Relaxed structures: Fm-3m Al(111) on Pnma BiF3(100)

9 cells of Al(111) on 2 of BiF3(100), with [1-10] along [01-1]; the film is strained by +3.6% and −2.2% in the plane and −0.2% along its normal. The learned potential PET-MAD placed the film on the substrate, for up to three pairs of terminations. DFT then relaxed up to 6 Å on each side of the interface, with the rest of the substrate held and the rest of the film rigid, and the same atoms of each slab alone.

The interface (Al54Bi24F72), relaxed in r2SCAN+rVV10:
150
Lattice="4.3694 7.1461 0 -4.3694 7.1461 0 0 0 48" pbc="T T F"
F -1.573 3.282 7.404
F -1.559 7.443 7.411
F 2.811 7.443 7.411
F -1.573 10.428 7.404
Bi -2.371 5.362 7.881
Bi 1.998 5.362 7.881
F 0.526 1.796 8.486
F 0.526 8.943 8.486
F -0.335 5.355 8.625
F -0.335 12.502 8.625
Bi -1.587 8.937 9.132
Bi 2.782 8.937 9.132
F 1.818 4.114 9.644
F -2.555 6.609 9.645
F 1.814 6.609 9.645
F 1.818 11.26 9.644
F -0.393 3.136 10.866
F -0.397 7.588 10.866
F 3.972 7.588 10.866
F -0.393 10.282 10.866
Bi 0.252 5.361 11.179
Bi 0.252 12.507 11.179
F -2.428 8.933 11.948
F 1.942 8.933 11.948
F -1.874 5.36 12.09
F 2.495 5.36 12.09
Bi -0.295 1.787 12.865
Bi -0.295 8.933 12.865
F 0.427 4.059 13.091
F -3.943 6.66 13.091
F 0.427 6.66 13.091
F 0.427 11.205 13.091
F -1.758 3.087 14.26
F -1.758 7.632 14.26
F 2.611 7.632 14.26
F -1.758 10.233 14.26
Bi -2.48 5.36 14.487
Bi 1.89 5.36 14.487
F 0.3 1.786 15.274
F 0.3 8.933 15.274
F -0.3 5.36 15.468
F -0.3 12.506 15.468
Bi -1.89 8.933 16.255
Bi 2.48 8.933 16.255
F 1.758 4.059 16.482
F -2.611 6.66 16.482
F 1.758 6.66 16.482
F 1.758 11.205 16.482
F -0.427 3.087 17.651
F -0.427 7.632 17.651
F 3.943 7.632 17.651
F -0.427 10.233 17.651
Bi 0.295 5.36 17.877
Bi 0.295 12.506 17.877
F -2.484 8.933 18.664
F 1.885 8.933 18.664
F -1.885 5.36 18.858
F 2.485 5.36 18.858
Bi -0.295 1.787 19.645
Bi -0.295 8.933 19.645
F 0.427 4.059 19.872
F -3.943 6.66 19.872
F 0.427 6.66 19.872
F 0.427 11.205 19.872
F -1.758 3.087 21.041
F -1.758 7.632 21.041
F 2.611 7.632 21.041
F -1.758 10.233 21.041
Bi -2.48 5.36 21.268
Bi 1.89 5.36 21.268
F 0.31 1.782 22.046
F 0.302 8.935 22.072
F -0.312 5.371 22.263
F -0.312 12.495 22.259
Bi -1.942 8.935 22.974
Bi 2.497 8.937 23.099
F 1.653 4.028 23.2
F -2.723 6.699 23.197
F 1.771 6.595 23.307
F 1.757 11.269 23.306
F -0.464 3.157 24.425
F -0.438 7.592 24.423
F 3.906 7.573 24.425
F -0.43 10.277 24.424
Bi 0.346 5.24 24.654
Bi 0.342 12.636 24.657
F -2.465 8.93 25.343
F 1.646 8.929 25.286
F 2.234 4.922 25.616
F -2.13 5.793 25.602
Bi -0.379 8.934 26.157
Bi -0.417 1.794 26.87
F 0.673 6.794 26.873
F 0.687 11.071 26.874
F -0.343 4.262 27.039
F -0.321 13.614 26.993
Al 0.931 6.622 28.644
Al 0.919 11.258 28.645
Al -0.49 4.221 28.845
Al 3.886 6.514 28.803
Al 1.081 1.798 29.228
Al 2.41 4.249 29.196
Al -1.964 6.499 29.204
Al 2.356 8.939 29.216
Al -0.492 8.948 29.344
Al 2.412 7.324 31.449
Al -0.497 2.628 31.468
Al -1.949 4.968 31.486
Al 0.935 5 31.477
Al -3.417 7.34 31.501
Al 0.969 9.79 31.537
Al -0.473 12.149 31.465
Al -0.487 7.356 31.559
Al -1.951 9.786 31.565
Al -0.497 1.051 33.853
Al -1.953 3.433 33.853
Al 0.96 3.433 33.853
Al -3.41 5.815 33.853
Al -0.497 5.815 33.853
Al 2.416 5.815 33.853
Al -1.953 8.197 33.853
Al 0.96 8.197 33.853
Al -0.497 10.579 33.853
Al 0.96 1.845 36.145
Al -0.497 4.227 36.145
Al 2.416 4.227 36.145
Al -1.953 6.609 36.145
Al 0.96 6.609 36.145
Al 3.873 6.609 36.145
Al -0.497 8.991 36.145
Al 2.416 8.991 36.145
Al 0.96 11.373 36.145
Al -0.494 2.603 38.429
Al -1.951 4.985 38.429
Al 0.962 4.985 38.429
Al -3.407 7.367 38.429
Al -0.494 7.367 38.429
Al 2.419 7.367 38.429
Al -1.951 9.749 38.429
Al 0.962 9.749 38.429
Al -0.494 12.131 38.429
Al -0.495 0.999 40.74
Al -1.952 3.381 40.74
Al 0.961 3.381 40.74
Al -3.408 5.763 40.74
Al -0.495 5.763 40.74
Al 2.417 5.763 40.74
Al -1.952 8.145 40.74
Al 0.961 8.145 40.74
Al -0.495 10.527 40.74

The strained slab of Fm-3m Al(111) alone (Al54), relaxed in r2SCAN+rVV10:
54
Lattice="4.3694 7.1461 0 -4.3694 7.1461 0 0 0 25.6" pbc="T T F"
Al 0.941 1.766 6.925
Al -0.515 4.148 6.925
Al 2.398 4.148 6.925
Al -1.972 6.53 6.925
Al 0.941 6.53 6.925
Al 3.854 6.53 6.925
Al -0.515 8.912 6.925
Al 2.398 8.912 6.925
Al 0.941 11.294 6.925
Al -0.515 2.56 9.308
Al -1.971 4.942 9.308
Al 0.941 4.942 9.308
Al -3.428 7.324 9.308
Al -0.515 7.324 9.308
Al 2.398 7.324 9.308
Al -1.971 9.706 9.308
Al 0.941 9.706 9.308
Al -0.515 12.088 9.308
Al -0.515 0.995 11.653
Al -1.972 3.377 11.653
Al 0.942 3.377 11.653
Al -3.428 5.759 11.653
Al -0.515 5.759 11.653
Al 2.398 5.759 11.653
Al -1.971 8.141 11.653
Al 0.941 8.141 11.653
Al -0.515 10.523 11.653
Al 0.941 1.789 13.945
Al -0.515 4.171 13.945
Al 2.398 4.171 13.945
Al -1.971 6.553 13.945
Al 0.941 6.553 13.945
Al 3.854 6.553 13.945
Al -0.515 8.935 13.945
Al 2.398 8.935 13.945
Al 0.941 11.317 13.945
Al -0.512 2.548 16.229
Al -1.969 4.93 16.229
Al 0.944 4.93 16.229
Al -3.425 7.312 16.229
Al -0.512 7.312 16.229
Al 2.401 7.312 16.229
Al -1.969 9.694 16.229
Al 0.944 9.694 16.229
Al -0.512 12.076 16.229
Al -0.514 0.943 18.54
Al -1.97 3.325 18.54
Al 0.943 3.325 18.54
Al -3.427 5.707 18.54
Al -0.514 5.707 18.54
Al 2.399 5.707 18.54
Al -1.97 8.089 18.54
Al 0.943 8.089 18.54
Al -0.514 10.471 18.54

The interface (Al54Bi24F72), relaxed in r2SCAN+rVV10:
150
Lattice="4.3694 7.1461 0 -4.3694 7.1461 0 0 0 48" pbc="T T F"
F -2.059 8.926 6.841
F 2.31 8.926 6.841
Bi -0.276 1.781 8.003
Bi -0.276 8.927 8.003
F 0.428 4.011 8.085
F -3.933 6.705 8.081
F 0.437 6.705 8.081
F 0.428 11.158 8.085
F -1.708 3.041 9.283
F -1.705 7.671 9.284
F 2.664 7.671 9.284
F -1.708 10.187 9.283
Bi -2.752 5.353 9.388
Bi 1.617 5.353 9.388
F 0.304 1.781 10.319
F 0.304 8.927 10.319
F -0.289 5.359 10.457
F -0.289 12.505 10.457
Bi -1.926 8.929 11.284
Bi 2.443 8.929 11.284
F 1.73 4.055 11.457
F -2.634 6.655 11.458
F 1.735 6.655 11.458
F 1.73 11.202 11.457
F -0.427 3.087 12.667
F -0.427 7.632 12.667
F 3.943 7.632 12.667
F -0.427 10.233 12.667
Bi 0.295 5.36 12.894
Bi 0.295 12.506 12.894
F -2.484 8.933 13.681
F 1.885 8.933 13.681
F -1.885 5.36 13.875
F 2.485 5.36 13.875
Bi -0.295 1.787 14.662
Bi -0.295 8.933 14.662
F 0.427 4.059 14.889
F -3.943 6.66 14.889
F 0.427 6.66 14.889
F 0.427 11.205 14.889
F -1.758 3.087 16.058
F -1.758 7.632 16.058
F 2.611 7.632 16.058
F -1.758 10.233 16.058
Bi -2.48 5.36 16.284
Bi 1.89 5.36 16.284
F 0.3 1.786 17.071
F 0.3 8.933 17.071
F -0.3 5.36 17.265
F -0.3 12.506 17.265
Bi -1.89 8.933 18.052
Bi 2.48 8.933 18.052
F 1.758 4.059 18.279
F -2.611 6.66 18.279
F 1.758 6.66 18.279
F 1.758 11.205 18.279
F -0.427 3.087 19.448
F -0.427 7.632 19.448
F 3.943 7.632 19.448
F -0.427 10.233 19.448
Bi 0.295 5.36 19.675
Bi 0.295 12.506 19.675
F -2.484 8.933 20.461
F 1.885 8.933 20.461
F -1.885 5.36 20.656
F 2.485 5.36 20.656
Bi -0.295 1.787 21.442
Bi -0.295 8.933 21.442
F -3.916 6.676 21.606
F 0.424 6.664 21.631
F 0.401 4.072 21.665
F 0.471 11.127 21.674
F -1.757 7.628 22.835
F 2.359 7.694 22.865
F -1.628 3.05 22.985
F -1.932 10.188 22.978
Bi -2.343 5.396 23.1
Bi 1.812 5.514 23.116
F 0.231 1.302 23.705
F -0.16 12.606 23.814
F -0.183 5.585 23.987
F 0.096 8.908 24.195
Bi -2.008 8.978 24.844
Bi 2.777 9.055 24.924
F -2.524 6.579 25.063
F 1.702 11.181 25.125
F 2.279 6.498 25.169
F 0.114 3.157 25.305
F -1.594 11.056 25.539
Bi -0.057 12.74 26.096
F -0.152 0.735 26.317
F -1.29 8.446 27.215
F 0.227 10.881 27.702
Bi 0.154 4.417 27.886
F -2.863 6.123 27.898
F 2.875 6.066 27.939
Al -1.311 8.428 28.939
Al 0.139 10.784 29.445
Al -2.906 6.145 29.659
Al 2.964 6.065 29.694
Al 0.031 1.333 29.935
Al 1.803 3.473 29.927
Al 1.514 8.473 29.941
Al -1.509 3.699 29.993
Al -0.055 6.243 29.999
Al -1.52 6.908 32.247
Al 1.496 6.894 32.241
Al -0.024 9.29 32.218
Al -1.444 11.68 32.191
Al 1.43 11.684 32.239
Al 0 14.016 32.237
Al -0.004 4.556 32.264
Al -2.922 9.294 32.259
Al 2.918 9.295 32.282
Al -0.004 2.967 34.59
Al -1.46 5.35 34.59
Al 1.452 5.349 34.59
Al -2.917 7.731 34.59
Al -0.004 7.732 34.59
Al 2.909 7.731 34.59
Al -1.46 10.114 34.59
Al 1.452 10.114 34.59
Al -0.004 12.496 34.59
Al -0.004 1.379 36.881
Al -1.46 3.761 36.881
Al 1.452 3.761 36.881
Al -2.917 6.144 36.881
Al -0.004 6.144 36.881
Al 2.909 6.144 36.881
Al -1.46 8.525 36.881
Al 1.452 8.525 36.881
Al -0.004 10.908 36.881
Al -0.001 4.52 39.165
Al -1.458 6.902 39.165
Al 1.455 6.902 39.165
Al -2.914 9.284 39.165
Al -0.001 9.284 39.165
Al 2.912 9.284 39.165
Al -1.458 11.666 39.165
Al 1.455 11.666 39.165
Al -0.001 14.048 39.165
Al -0.003 2.915 41.476
Al -1.459 5.297 41.476
Al 1.454 5.297 41.476
Al -2.915 7.679 41.476
Al -0.003 7.679 41.476
Al 2.91 7.679 41.476
Al -1.459 10.062 41.476
Al 1.454 10.062 41.476
Al -0.003 12.444 41.476
